Relaxed point defects in Ag5GeO4 (P21/c)

Each is one defect in a periodic cell, named by the atoms that it adds and removes. Nearby atoms may have rearranged, and its site needn't be the most stable one. Unless it was free, the lattice is the bulk crystal's, which may come from another functional.

One Ag vacancy (Ag39Ge8O32, charge -1), loosely relaxed in r2SCAN:
79
Lattice="-6.1898 0 9.1359 6.6758 0 9.1607 -6.4328 9.8925 -0.0124" pbc="T T T"
Ag -4.598 6.38 1.065
O -1.577 3.595 1.244
O 0.034 0.655 2.036
Ge -3.081 3.841 2.184
Ge -6.447 8.791 2.358
O -3.153 5.59 2.542
O -4.979 8.374 3.271
Ag 1.536 1.426 3.478
O -3.021 2.876 3.687
Ag -2.089 0.833 3.753
Ag -1.318 6.153 3.856
Ag -4.966 6.188 4.033
Ag -1.212 3.722 5.11
Ag -4.853 3.746 5.251
O -3.125 7.015 5.409
Ag -4.104 9.038 5.417
Ag -7.701 8.445 5.67
O -4.686 1.401 5.837
O 1.764 1.379 5.852
O -1.2 1.539 5.873
Ag 0.066 5.907 6.311
Ag -6.389 5.881 6.38
O -3.026 4.308 6.554
Ge 0.263 1.106 6.789
Ge -3.108 6.06 6.928
O -6.216 9.243 7.102
Ag -2.875 0.913 7.329
Ag 3.528 0.879 7.372
O -1.623 6.473 7.815
O -4.603 6.308 7.854
O -8.09 6.456 7.861
Ag -1.664 3.523 8.101
O -6.117 2.097 8.282
O 0.311 2.062 8.298
Ag 1.213 4.121 8.323
Ag -5.167 4.174 8.363
Ag -10.864 8.694 8.449
Ag -4.455 8.535 8.562
Ag -1.653 8.639 8.606
Ag -8.066 8.65 8.611
Ag 2.109 1.178 9.679
Ag -4.305 1.259 9.664
Ag -1.515 1.216 9.836
Ag 4.909 1.202 9.833
Ag -7.042 5.783 9.984
Ag -0.818 5.815 9.977
O 0.181 7.84 10.008
O -6.299 7.855 9.973
O -4.312 3.421 10.433
O 2.141 3.395 10.425
O -1.363 3.576 10.406
Ag -9.494 8.974 10.938
Ag -3.059 8.911 10.957
O 0.287 0.642 11.187
Ge -2.864 3.896 11.344
Ge -6.191 8.768 11.488
O -2.874 5.622 11.716
Ag -5.985 3.965 11.914
Ag 0.453 4.017 11.901
O -4.74 8.353 12.415
O -7.69 8.517 12.443
O -1.261 8.512 12.466
Ag 1.737 1.442 12.645
O -2.79 2.87 12.825
Ag -1.826 0.845 12.881
Ag -1.097 6.136 13.038
Ag -4.706 6.152 13.06
Ag -0.979 3.693 14.248
Ag -4.605 3.737 14.381
Ag -3.886 9.06 14.516
O -2.918 7.031 14.587
Ag -7.42 8.466 14.782
O -0.977 1.523 15.033
O -2.83 4.307 15.738
Ge 0.495 1.127 15.946
Ge -2.869 6.061 16.086
O -5.978 9.263 16.266
O -4.378 6.335 17.015
Ag -1.353 3.527 17.201

One Ge vacancy (Ag40Ge7O32, charge -2, atomic moments summing to 1.9 μB), loosely relaxed in r2SCAN:
79
Lattice="-6.1898 0 9.1359 6.6758 0 9.1607 -6.4328 9.8925 -0.0124" pbc="T T T"
Ag -4.156 6.397 0.85
O -1.557 3.588 1.269
O 0.004 0.621 2.07
Ge -3.067 3.849 2.204
Ge -6.396 8.742 2.303
O -3.144 5.592 2.581
O -4.915 8.331 3.172
Ag 1.492 1.446 3.501
O -2.988 2.879 3.699
Ag -1.998 0.831 3.776
Ag -1.409 6.215 4.002
Ag -4.884 6.206 4.095
Ag -4.818 3.716 5.216
Ag -1.33 3.731 5.243
O -3.189 7.123 5.313
Ag -4.118 9.053 5.344
Ag -7.254 8.493 5.417
O 1.748 1.324 5.841
O -1.166 1.545 5.847
Ag -1.562 8.178 6.054
Ag 0.058 5.826 6.398
Ag -6.268 5.889 6.416
Ge 0.253 1.132 6.815
O -3.434 3.354 6.868
O -6.287 9.27 7.175
Ag 3.543 0.816 7.367
Ag -2.935 1.188 7.369
Ag -2.651 5.135 7.36
O -8.031 6.561 7.774
O -1.377 6.619 7.943
O -4.634 6.139 8.042
O -6.14 1.926 8.246
O 0.384 2.069 8.309
Ag -5.23 3.981 8.289
Ag 1.241 4.089 8.307
Ag -4.475 8.524 8.444
Ag -10.927 8.755 8.407
Ag -8.148 8.793 8.511
Ag -1.725 8.634 8.818
Ag 2.106 1.174 9.654
Ag -4.314 1.275 9.711
Ag -1.481 1.389 9.757
Ag -6.985 5.765 9.828
Ag 4.89 1.206 9.89
Ag -0.645 5.754 9.946
O -6.359 7.897 9.935
Ag -3.891 6.256 10.035
O 0.205 7.818 9.955
O 2.158 3.407 10.443
O -1.326 3.66 10.463
O -4.325 3.408 10.568
Ag -9.432 9.044 10.887
O 0.293 0.661 11.138
Ag -3.137 9.008 11.085
Ge -2.821 3.837 11.419
Ge -6.248 8.792 11.462
O -2.92 5.583 11.832
Ag 0.486 4.009 11.943
Ag -6.046 4.06 12
O -4.805 8.327 12.397
O -7.72 8.566 12.443
O -1.185 8.402 12.451
Ag 1.782 1.405 12.595
Ag -1.848 0.814 12.915
O -2.764 2.856 12.912
Ag -1.038 6.111 13.073
Ag -4.779 6.202 13.19
Ag -0.922 3.704 14.303
Ag -4.607 3.732 14.416
O -2.927 6.997 14.523
Ag -3.676 9.013 14.634
O 1.905 1.136 14.867
O -1.018 1.538 15.032
O -2.746 4.312 15.71
Ge 0.44 0.995 15.879
Ge -2.796 6.07 16.031
O -6.124 9.144 16.216
O -4.285 6.296 17.015
Ag -1.424 3.466 17.271

One Ge vacancy (Ag40Ge7O32, charge -4), loosely relaxed in r2SCAN:
79
Lattice="-6.1898 0 9.1359 6.6758 0 9.1607 -6.4328 9.8925 -0.0124" pbc="T T T"
Ag -4.537 6.526 1.078
O -1.525 3.534 1.202
O -0.051 0.776 2.079
Ge -3.04 3.874 2.081
Ge -6.43 8.906 2.331
O -3.063 5.624 2.405
O -4.966 8.511 3.232
Ag 1.416 1.506 3.597
O -3.036 2.94 3.604
Ag -2.185 0.858 3.675
Ag -1.474 6.172 4.004
Ag -4.89 6.295 4.044
Ag -4.69 3.849 5.247
O -3.168 7.147 5.186
Ag -1.356 3.696 5.267
Ag -4.091 9.07 5.373
Ag -7.614 8.475 5.569
O -1.089 1.409 5.692
O 1.806 1.372 5.87
Ag -1.526 8.244 5.927
Ag -6.273 5.924 6.374
Ag -0.154 5.858 6.477
O -3.14 3.292 6.672
Ge 0.277 1.095 6.767
O -6.215 9.237 7.111
Ag -2.897 1.11 7.288
Ag 3.582 0.738 7.362
O -8.071 6.56 7.775
Ag -4.985 3.99 8.144
O -4.988 6.229 8.14
O -6.062 1.924 8.199
O -1.476 6.213 8.19
O 0.333 2.056 8.256
Ag -2.014 3.942 8.348
Ag 1.083 4.166 8.357
Ag -4.483 8.475 8.429
Ag -10.849 8.778 8.366
Ag -8.102 8.76 8.531
Ag -1.714 8.392 8.674
Ag 2.113 1.166 9.613
Ag -4.298 1.313 9.664
Ag -1.493 1.352 9.721
Ag -6.794 5.713 9.737
Ag 4.896 1.115 9.771
Ag -3.658 6.158 9.779
O -6.428 7.946 9.956
O 0.315 8.023 9.953
Ag -0.625 5.897 10.207
O 2.151 3.434 10.363
O -1.355 3.566 10.579
O -4.341 3.356 10.686
Ag -3.134 8.902 10.949
Ag -9.444 9.089 10.9
O 0.333 0.705 11.066
Ge -2.853 3.855 11.517
Ge -6.254 8.848 11.455
O -2.927 5.623 11.79
Ag 0.56 4.094 11.946
Ag -6.097 4.059 12.032
O -4.809 8.351 12.372
O -1.241 8.484 12.403
O -7.724 8.716 12.447
Ag 1.626 1.525 12.614
Ag -1.89 0.912 12.911
O -2.74 2.954 13.045
Ag -1.044 6.174 13.067
Ag -4.858 6.23 13.226
Ag -0.87 3.748 14.3
Ag -4.664 3.796 14.496
O -2.942 6.953 14.533
Ag -3.791 8.974 14.574
O 1.906 1.171 14.8
O -1.002 1.57 15.041
Ge 0.468 0.996 15.841
O -2.782 4.3 15.786
Ge -2.861 6.057 16.088
O -6.057 9.135 16.133
O -4.345 6.352 17.029
Ag -1.209 3.511 17.17

One Ge vacancy (Ag40Ge7O32, charge -1, atomic moments summing to 2.8 μB), loosely relaxed in r2SCAN:
79
Lattice="-6.1898 0 9.1359 6.6758 0 9.1607 -6.4328 9.8925 -0.0124" pbc="T T T"
Ag -4.273 6.398 0.893
O -1.552 3.608 1.266
O 0.008 0.624 2.062
Ge -3.058 3.854 2.222
Ge -6.402 8.745 2.3
O -3.139 5.601 2.572
O -4.917 8.325 3.161
Ag 1.495 1.446 3.496
O -2.97 2.905 3.732
Ag -1.983 0.852 3.797
Ag -1.39 6.226 3.99
Ag -4.879 6.209 4.095
Ag -4.825 3.72 5.197
Ag -1.238 3.744 5.185
O -3.19 7.131 5.309
Ag -4.126 9.054 5.33
Ag -7.25 8.522 5.407
O 1.732 1.318 5.829
O -1.191 1.613 5.892
Ag -1.56 8.184 6.038
Ag 0.101 5.825 6.394
Ag -6.283 5.911 6.403
Ge 0.248 1.155 6.824
O -3.612 3.382 7.022
O -6.306 9.289 7.171
Ag 3.544 0.788 7.349
Ag -2.611 5.101 7.338
Ag -2.944 1.187 7.378
O -8.015 6.552 7.789
O -1.365 6.586 7.883
O -4.605 5.957 8.03
O -6.163 1.931 8.251
O 0.403 2.076 8.323
Ag -5.335 3.933 8.303
Ag 1.261 4.094 8.332
Ag -4.499 8.534 8.431
Ag -10.926 8.758 8.4
Ag -8.143 8.786 8.51
Ag -1.749 8.591 8.813
Ag 2.128 1.178 9.648
Ag -4.3 1.262 9.731
Ag -1.466 1.38 9.76
Ag 4.908 1.177 9.879
Ag -7.076 5.795 9.913
O -6.298 7.857 9.927
Ag -0.657 5.753 9.953
Ag -3.847 6.294 10.01
O 0.182 7.818 9.952
O -4.31 3.415 10.541
O 2.174 3.384 10.467
O -1.318 3.655 10.454
Ag -9.425 9.021 10.88
O 0.315 0.643 11.117
Ag -3.125 9.021 11.097
Ge -2.813 3.841 11.407
Ge -6.223 8.778 11.451
O -2.905 5.588 11.819
Ag 0.484 4.016 11.938
Ag -5.998 4.074 11.965
O -4.79 8.33 12.408
O -7.708 8.547 12.411
O -1.187 8.419 12.456
Ag 1.784 1.399 12.596
Ag -1.832 0.81 12.897
O -2.762 2.858 12.901
Ag -1.04 6.12 13.081
Ag -4.752 6.206 13.185
Ag -0.925 3.707 14.303
Ag -4.562 3.735 14.399
O -2.908 7.013 14.533
Ag -3.679 9.026 14.629
O 1.908 1.164 14.881
O -1.026 1.54 15.025
O -2.74 4.327 15.703
Ge 0.431 0.998 15.872
Ge -2.786 6.084 16.041
O -6.128 9.15 16.214
O -4.288 6.308 17.006
Ag -1.55 3.441 17.315

One Ge vacancy (Ag40Ge7O32, charge -3, atomic moments summing to 0.9 μB), loosely relaxed in r2SCAN:
79
Lattice="-6.1898 0 9.1359 6.6758 0 9.1607 -6.4328 9.8925 -0.0124" pbc="T T T"
Ag -4.389 6.433 0.953
O -1.529 3.578 1.243
O -0.02 0.667 2.077
Ge -3.046 3.859 2.158
Ge -6.413 8.787 2.318
O -3.111 5.603 2.517
O -4.943 8.41 3.219
Ag 1.49 1.434 3.525
Ag -2.042 0.842 3.743
O -2.993 2.901 3.664
Ag -1.433 6.199 4.018
Ag -4.892 6.214 4.063
Ag -4.796 3.739 5.215
Ag -1.352 3.725 5.284
O -3.204 7.06 5.331
Ag -4.143 8.992 5.415
Ag -7.343 8.469 5.457
O -1.151 1.505 5.807
O 1.761 1.33 5.864
Ag -1.541 8.257 5.959
Ag -6.25 5.889 6.412
Ag 0.008 5.882 6.427
Ge 0.254 1.127 6.813
O -3.366 3.358 6.82
O -6.276 9.269 7.176
Ag 3.56 0.81 7.343
Ag -2.926 1.17 7.345
Ag -2.676 5.176 7.372
O -8.031 6.54 7.796
O -1.367 6.58 8.034
O -4.674 6.116 8.095
O -6.12 1.933 8.237
O 0.351 2.079 8.299
Ag -5.219 3.983 8.307
Ag 1.177 4.126 8.323
Ag -4.439 8.489 8.41
Ag -10.897 8.753 8.392
Ag -8.121 8.766 8.54
Ag -1.683 8.611 8.753
Ag 2.105 1.163 9.623
Ag -4.313 1.272 9.699
Ag -1.489 1.372 9.743
Ag 4.899 1.203 9.841
Ag -6.938 5.76 9.85
O -6.314 7.892 9.923
Ag -0.646 5.702 9.964
O 0.252 7.855 9.976
Ag -3.883 6.261 10.078
O 2.182 3.405 10.398
O -1.331 3.589 10.521
O -4.328 3.381 10.599
Ag -9.454 9.046 10.898
Ag -3.112 8.983 11.016
O 0.296 0.662 11.125
Ge -6.229 8.793 11.446
Ge -2.827 3.802 11.459
Ag 0.517 4.013 11.935
O -2.927 5.546 11.875
Ag -6.053 4.048 12.031
O -4.785 8.35 12.395
O -1.219 8.426 12.431
O -7.713 8.546 12.395
Ag 1.777 1.433 12.562
Ag -1.866 0.759 12.979
O -2.774 2.83 12.957
Ag -1.025 6.123 13.051
Ag -4.79 6.216 13.219
Ag -0.914 3.718 14.283
Ag -4.63 3.745 14.443
O -2.889 6.997 14.532
Ag -3.681 9.015 14.588
O 1.928 1.152 14.84
O -0.982 1.565 15.021
O -2.766 4.321 15.715
Ge 0.474 1.007 15.865
Ge -2.804 6.076 16.053
O -6.083 9.161 16.203
O -4.302 6.331 17.001
Ag -1.395 3.468 17.222

One O vacancy (Ag40Ge8O31, charge +2), loosely relaxed in r2SCAN:
79
Lattice="-6.1898 0 9.1359 6.6758 0 9.1607 -6.4328 9.8925 -0.0124" pbc="T T T"
Ag -4.458 6.384 1.029
O -1.627 3.548 1.351
O 0.107 0.647 2.024
Ge -3.121 3.814 2.306
Ge -6.424 8.793 2.362
O -3.177 5.572 2.633
O -4.973 8.318 3.278
Ag 1.557 1.466 3.457
Ag -2.187 0.825 3.733
O -3.055 2.881 3.828
Ag -1.353 6.077 3.929
Ag -5.06 6.174 4.063
Ag -1.179 3.61 5.095
Ag -3.936 9.199 5.228
Ag -4.901 3.731 5.287
O -3.402 7.042 5.535
Ag -7.675 8.457 5.639
O 1.792 1.421 5.849
O -4.716 1.399 5.868
O -1.169 1.486 5.861
Ag -6.483 5.818 6.377
Ag 0.08 5.821 6.392
Ge -2.732 5.981 6.728
Ge 0.303 1.07 6.774
O -3.402 4.399 7.068
O -6.162 9.203 7.086
Ag -2.89 0.881 7.287
Ag 3.545 0.982 7.378
O -8.063 6.487 7.829
O -1.548 6.504 7.902
Ag -1.529 3.438 7.969
O 0.313 2.034 8.285
O -6.202 2.062 8.308
Ag 1.285 4.079 8.396
Ag -5.272 4.212 8.424
Ag -10.896 8.675 8.438
Ag -4.407 8.747 8.435
Ag -8.077 8.658 8.581
Ag -1.621 8.702 8.595
Ag -4.325 1.24 9.622
Ag -1.525 1.224 9.783
Ag 2.15 1.257 9.753
Ag 4.946 1.207 9.897
Ag -7.303 5.734 9.934
O -6.202 7.754 9.889
Ag -0.646 5.793 10.049
O 0.179 7.839 10.014
Ag -4.462 6.435 10.219
O -4.319 3.434 10.377
O -1.333 3.608 10.375
O 2.102 3.378 10.54
Ag -3.03 8.92 10.916
Ag -9.502 9.007 10.951
O 0.233 0.576 11.148
Ge -2.85 3.888 11.272
Ge -6.19 8.709 11.424
O -2.933 5.657 11.536
Ag -5.96 4.019 11.875
Ag 0.415 3.987 11.958
O -7.675 8.333 12.362
O -4.731 8.315 12.353
O -1.262 8.567 12.46
Ag -1.702 0.965 12.794
Ag 1.558 1.375 12.754
O -2.829 2.975 12.811
Ag -1.163 6.173 12.991
Ag -4.704 6.167 13.188
Ag -1.042 3.7 14.249
Ag -4.578 3.728 14.404
Ag -7.029 8.576 14.448
Ag -3.904 9.022 14.519
O -2.899 6.992 14.561
O -0.992 1.526 14.993
O -2.801 4.295 15.773
Ge 0.448 1.125 15.957
Ge -2.861 6.052 16.078
O -6.058 9.243 16.251
O -4.356 6.33 17.02
Ag -1.394 3.496 17.275

One O vacancy (Ag40Ge8O31, charge -2), relaxed in r2SCAN:
79
Lattice="-6.1898 0 9.1359 6.6758 0 9.1607 -6.4328 9.8925 -0.0124" pbc="T T T"
Ag -4.478 6.398 0.948
O -1.545 3.626 1.255
O 0.135 0.598 1.954
Ge -3.028 3.921 2.222
Ge -6.385 8.729 2.262
O -3.085 5.688 2.496
O -4.909 8.325 3.175
Ag 1.023 1.349 3.758
O -2.963 3.06 3.773
Ag -1.366 6.064 3.995
Ag -4.964 6.186 3.996
Ag -1.905 0.919 4.096
Ag -4.874 3.777 5.22
Ag -1.182 3.406 5.275
Ag -4.316 9.002 5.406
O -3.17 6.938 5.457
Ag -7.627 8.501 5.519
Ag -1.411 8.479 5.723
O 1.595 1.49 5.871
O -4.686 1.574 5.877
Ag -6.4 5.872 6.347
Ag -0.019 5.8 6.419
O -3.176 4.259 6.734
Ge 0.025 1.278 6.799
Ag -2.686 1.025 7.002
Ge -3.155 6.023 6.987
O -6.24 9.377 7.077
Ag 3.506 0.837 7.278
O -8.059 6.497 7.818
O -4.65 6.367 7.913
O -1.674 6.398 7.902
Ag -1.564 3.52 8.098
O -6.181 1.972 8.314
Ag -5.23 4.066 8.337
Ag -10.808 8.728 8.302
O 0.389 2.076 8.395
Ag 1.298 4.114 8.379
Ag -4.48 8.731 8.441
Ag -8.044 8.726 8.477
Ag -1.689 8.611 8.637
Ag -4.211 1.256 9.544
Ag 2.155 1.249 9.69
Ag -1.458 1.222 9.814
Ag 4.941 1.19 9.863
O 0.228 7.825 9.885
Ag -7.102 5.831 9.964
Ag -0.722 5.797 10.039
O -6.286 7.905 9.979
Ag -4.197 6.492 10.187
O -4.339 3.366 10.444
O -1.38 3.611 10.435
O 2.192 3.443 10.482
Ag -9.453 8.949 10.818
Ag -3.015 9.135 11.122
O 0.286 0.679 11.247
Ge -2.895 3.805 11.379
Ge -6.244 8.814 11.52
O -2.972 5.55 11.748
Ag 0.469 3.943 11.923
Ag -6.009 3.992 11.971
O -4.794 8.278 12.402
O -1.171 8.32 12.351
O -7.743 8.537 12.458
Ag 1.968 1.374 12.623
Ag -2.035 0.786 12.892
O -2.819 2.845 12.872
Ag -1.079 6.098 13.013
Ag -4.766 6.16 13.228
Ag -0.991 3.671 14.233
Ag -4.595 3.744 14.43
Ag -3.77 9.103 14.359
O -2.894 6.951 14.529
O -0.987 1.515 15.02
O -2.776 4.285 15.749
Ge 0.503 1.109 15.903
Ge -2.83 6.048 16.047
O -5.872 9.226 16.063
O -4.341 6.318 16.976
Ag -1.427 3.458 17.266

One O vacancy (Ag40Ge8O31, charge +1, atomic moments summing to 0.8 μB), relaxed in r2SCAN:
79
Lattice="-6.1898 0 9.1359 6.6758 0 9.1607 -6.4328 9.8925 -0.0124" pbc="T T T"
Ag -4.556 6.389 1.059
O -1.593 3.509 1.306
O 0.021 0.662 2.069
Ge -3.094 3.807 2.234
Ge -6.439 8.794 2.355
O -3.132 5.575 2.526
O -4.972 8.353 3.259
Ag 1.519 1.48 3.463
Ag -2.141 0.845 3.719
O -3.049 2.911 3.782
Ag -1.386 6.128 3.935
Ag -4.981 6.206 4.074
Ag -1.212 3.649 5.093
Ag -4.81 3.766 5.267
Ag -4.092 9.083 5.34
O -3.209 7.01 5.52
Ag -7.521 8.45 5.558
O -4.664 1.397 5.81
O -1.194 1.49 5.843
O 1.767 1.372 5.857
Ag -6.408 5.794 6.407
Ag 0 5.798 6.424
Ge 0.263 1.104 6.789
O -3.355 4.473 6.984
Ge -3.232 6.265 7.163
O -6.218 9.247 7.165
Ag -2.888 0.945 7.325
Ag 3.566 0.928 7.335
O -8.036 6.526 7.79
Ag -1.552 3.563 7.944
O -1.613 6.49 7.88
O -6.147 2.053 8.245
O 0.267 2.107 8.267
Ag -4.359 8.52 8.329
Ag 1.309 4.113 8.395
Ag -5.155 4.211 8.437
Ag -10.858 8.689 8.429
Ag -8.055 8.685 8.592
Ag -1.581 8.672 8.602
Ag 2.097 1.16 9.634
Ag -4.346 1.242 9.653
Ag -1.527 1.249 9.81
Ag 4.912 1.217 9.836
Ag -7.278 5.707 9.875
Ag -0.723 5.786 9.981
O -6.226 7.751 9.954
O 0.188 7.853 9.999
Ag -4.437 6.425 10.243
O -4.33 3.417 10.437
O -1.345 3.561 10.391
O 2.129 3.334 10.49
Ag -9.495 8.986 10.917
Ag -3.048 8.953 10.923
O 0.315 0.591 11.094
Ge -2.842 3.853 11.314
Ge -6.197 8.74 11.463
O -2.904 5.619 11.581
Ag 0.468 4.033 11.903
Ag -5.987 4.069 11.897
O -4.732 8.312 12.373
O -7.695 8.485 12.402
O -1.263 8.499 12.457
Ag 1.605 1.407 12.702
O -2.81 2.913 12.84
Ag -1.82 0.849 12.85
Ag -1.123 6.141 13.008
Ag -4.738 6.185 13.236
Ag -0.974 3.671 14.21
Ag -4.586 3.73 14.429
O -2.897 6.975 14.54
Ag -3.802 9.038 14.507
Ag -7.448 8.415 14.781
O -0.95 1.492 14.963
O -2.781 4.299 15.796
Ge 0.508 1.09 15.9
Ge -2.846 6.063 16.071
O -5.95 9.225 16.202
O -4.335 6.351 17.019
Ag -1.245 3.472 17.131

One O vacancy (Ag40Ge8O31, charge -1, atomic moments summing to 0.7 μB), loosely relaxed in r2SCAN:
79
Lattice="-6.1898 0 9.1359 6.6758 0 9.1607 -6.4328 9.8925 -0.0124" pbc="T T T"
Ag -4.471 6.371 0.984
O -1.549 3.6 1.255
O 0.128 0.615 1.932
Ge -3.033 3.859 2.223
Ge -6.41 8.753 2.277
O -3.11 5.613 2.564
O -4.944 8.324 3.191
Ag 1.029 1.35 3.734
O -2.97 2.915 3.737
Ag -1.363 6.055 3.99
Ag -4.981 6.182 4.011
Ag -1.883 0.885 4.108
Ag -4.866 3.749 5.229
Ag -1.18 3.408 5.265
O -3.165 6.97 5.444
Ag -4.304 9.008 5.412
Ag -7.613 8.462 5.559
Ag -1.381 8.465 5.718
O 1.585 1.476 5.841
O -4.65 1.488 5.86
Ag -0.001 5.809 6.408
Ag -6.403 5.853 6.359
O -3.141 4.267 6.677
Ge 0.015 1.263 6.768
Ge -3.141 6.031 6.961
Ag -2.689 1.034 7.08
O -6.248 9.364 7.073
Ag 3.517 0.858 7.26
O -8.057 6.506 7.825
O -4.636 6.364 7.891
O -1.668 6.409 7.884
Ag -1.566 3.543 8.095
O -6.145 2.003 8.293
O 0.366 2.084 8.354
Ag -5.198 4.085 8.356
Ag 1.301 4.113 8.356
Ag -10.826 8.714 8.358
Ag -4.486 8.729 8.437
Ag -8.044 8.72 8.509
Ag -1.684 8.609 8.628
Ag -4.212 1.252 9.57
Ag 2.145 1.262 9.639
Ag -1.454 1.23 9.814
Ag 4.942 1.193 9.814
O 0.189 7.814 9.925
Ag -7.131 5.813 9.967
Ag -0.718 5.789 10.031
O -6.287 7.88 9.999
Ag -4.231 6.453 10.176
O -1.372 3.614 10.429
O -4.327 3.365 10.459
O 2.18 3.424 10.473
Ag -9.459 8.94 10.846
Ag -3.051 9.103 11.045
O 0.31 0.671 11.218
Ge -2.88 3.816 11.383
Ge -6.233 8.81 11.525
O -2.959 5.568 11.738
Ag 0.469 3.964 11.922
Ag -6.005 3.996 11.962
O -4.772 8.32 12.415
O -1.216 8.457 12.395
O -7.736 8.563 12.464
Ag 1.901 1.399 12.6
Ag -2.022 0.808 12.874
O -2.787 2.867 12.883
Ag -1.099 6.135 13.011
Ag -4.76 6.181 13.211
Ag -0.984 3.69 14.231
Ag -4.584 3.75 14.408
O -2.899 7.004 14.55
Ag -3.822 9.093 14.462
O -0.963 1.522 15.009
O -2.784 4.312 15.743
Ge 0.514 1.107 15.906
Ge -2.836 6.07 16.06
O -5.898 9.227 16.112
O -4.34 6.332 17.002
Ag -1.378 3.486 17.225

One interstitial Ag atom (Ag41Ge8O32, charge +1), loosely relaxed in r2SCAN:
81
Lattice="-6.1898 0 9.1359 6.6758 0 9.1607 -6.4328 9.8925 -0.0124" pbc="T T T"
Ag -4.692 6.33 1.069
O -1.475 3.539 1.256
O 0.035 0.635 1.988
Ge -2.98 3.821 2.156
Ge -6.448 8.772 2.316
O -3.137 5.574 2.538
O -4.968 8.343 3.203
Ag 1.051 1.525 3.705
O -2.958 2.944 3.72
Ag -1.958 0.882 3.838
Ag -5.042 6.22 4.003
Ag -1.385 6.192 4.144
Ag -4.828 3.743 5.065
Ag -1.163 3.702 5.167
Ag -4.26 9.052 5.339
O -3.257 6.986 5.466
Ag -7.26 8.436 5.464
O -4.655 1.231 5.803
Ag -1.46 8.473 5.761
O 1.686 1.431 5.865
O -1.25 1.589 5.983
Ag -6.406 5.706 6.331
Ag 0.012 5.902 6.557
O -3.09 4.354 6.651
Ge 0.229 1.156 6.87
Ge -3.235 6.107 7.029
O -6.263 9.293 7.199
Ag 3.525 0.839 7.29
Ag -2.909 0.993 7.453
Ag -4.555 3.303 7.835
O -4.74 6.402 7.926
O -7.982 6.452 7.883
O -1.758 6.505 7.922
Ag -1.506 3.606 8.096
O -6.226 1.95 8.16
O 0.32 2.107 8.367
Ag 1.329 4.133 8.357
Ag -10.886 8.719 8.456
Ag -8.074 8.688 8.519
Ag -4.44 8.678 8.507
Ag -1.669 8.677 8.696
Ag -6.231 4.997 9.135
Ag 2.12 1.25 9.659
Ag -4.337 1.244 9.815
Ag 4.894 1.255 9.838
Ag -1.522 1.221 9.868
Ag -0.848 5.788 9.989
O 0.13 7.818 9.983
O -6.19 7.986 10.163
O 2.217 3.419 10.426
O -4.415 3.482 10.434
O -1.426 3.545 10.441
Ag -7.852 6.643 10.533
Ag -4.447 6.614 10.517
Ag -9.504 8.947 10.873
Ag -3.072 9.089 11.06
O 0.278 0.82 11.244
Ge -2.939 3.874 11.341
O -2.901 5.637 11.638
Ge -6.206 8.992 11.667
Ag 0.458 4.023 11.797
Ag -6.008 4.251 11.954
O -1.227 8.495 12.485
O -7.751 8.692 12.524
Ag 1.909 1.464 12.599
O -4.758 8.558 12.597
Ag -2.141 0.912 12.812
O -2.91 2.971 12.883
Ag -1.146 6.081 13.049
Ag -4.76 6.354 13.347
Ag -0.962 3.569 14.126
Ag -4.578 3.848 14.428
O -2.819 6.955 14.597
Ag -3.587 9.015 14.673
O -0.972 1.367 14.884
Ge 0.475 0.939 15.821
O -2.843 4.296 15.869
Ge -2.789 6.062 16.143
O -6.016 9.113 16.25
Ag -1.283 3.303 16.944
O -4.301 6.406 17.039

One interstitial Ag atom (Ag41Ge8O32, charge +3), relaxed in r2SCAN:
81
Lattice="-6.1898 0 9.1359 6.6758 0 9.1607 -6.4328 9.8925 -0.0124" pbc="T T T"
Ag -4.501 6.413 1.046
O -1.579 3.598 1.235
O 0.036 0.596 2.13
Ge -3.086 3.853 2.173
Ge -6.502 8.736 2.457
O -3.145 5.589 2.572
O -5.059 8.265 3.371
O -3.077 2.829 3.639
Ag -2.127 0.823 3.701
Ag -1.365 6.131 3.925
Ag -4.974 6.103 4.044
Ag -1.257 3.686 5.105
Ag -4.846 3.683 5.241
Ag -4.102 9.014 5.329
O -3.147 6.948 5.45
O -4.619 1.354 5.74
O 1.823 1.383 5.674
O -1.255 1.5 5.8
Ag -7.713 8.381 5.824
Ag -1.361 8.387 5.81
Ag -6.377 5.88 6.384
Ag 0.031 5.854 6.358
Ge 0.306 1.197 6.558
O -3.074 4.231 6.619
Ge -3.075 5.981 6.957
O -6.164 9.333 7.03
Ag 3.698 0.872 7.176
Ag -2.854 0.874 7.38
O -4.578 6.331 7.885
O -8.086 6.436 7.89
O -1.617 6.42 7.878
O 0.4 2.082 8.134
Ag -1.616 3.438 8.081
O -6.121 2.095 8.185
Ag -4.066 8.585 8.2
Ag -5.213 4.129 8.299
Ag 1.243 4.111 8.26
Ag -11.055 8.665 8.428
Ag -1.455 8.659 8.682
Ag -8.433 8.457 8.774
Ag 0.234 0.001 9.146
Ag 2.475 1.415 9.518
Ag -4.505 1.231 9.598
Ag 5.102 1.224 9.848
Ag -7.195 5.777 10.024
Ag -0.737 5.766 9.987
Ag -1.897 1.312 10.088
O -6.355 7.808 10.142
O 0.169 7.797 10.092
Ag -4.334 6.446 10.191
O 2.131 3.442 10.388
O -4.337 3.47 10.403
O -1.379 3.57 10.393
Ag -3.097 9.003 10.904
Ag -9.658 9.021 11.107
O 0.202 0.555 11.253
Ge -2.881 3.912 11.325
O -2.89 5.66 11.671
Ge -6.263 8.69 11.719
Ag -5.991 4.029 11.923
Ag 0.424 4.003 11.895
Ag -4.588 1.504 12.462
Ag 1.757 1.502 12.46
O -4.705 8.387 12.483
O -1.338 8.526 12.536
O -7.782 8.495 12.6
O -2.808 2.937 12.827
Ag -1.852 0.868 12.957
Ag -1.108 6.203 13.039
Ag -4.706 6.2 13.175
Ag -0.982 3.783 14.234
Ag -4.596 3.754 14.356
O -2.878 7.059 14.641
Ag -3.829 9.061 14.581
O -0.897 1.622 14.911
O -2.816 4.295 15.708
Ge 0.546 1.152 15.824
Ge -2.871 6.031 16.105
O -5.998 9.293 16.16
O -4.377 6.292 17.043
Ag -1.442 3.476 17.225
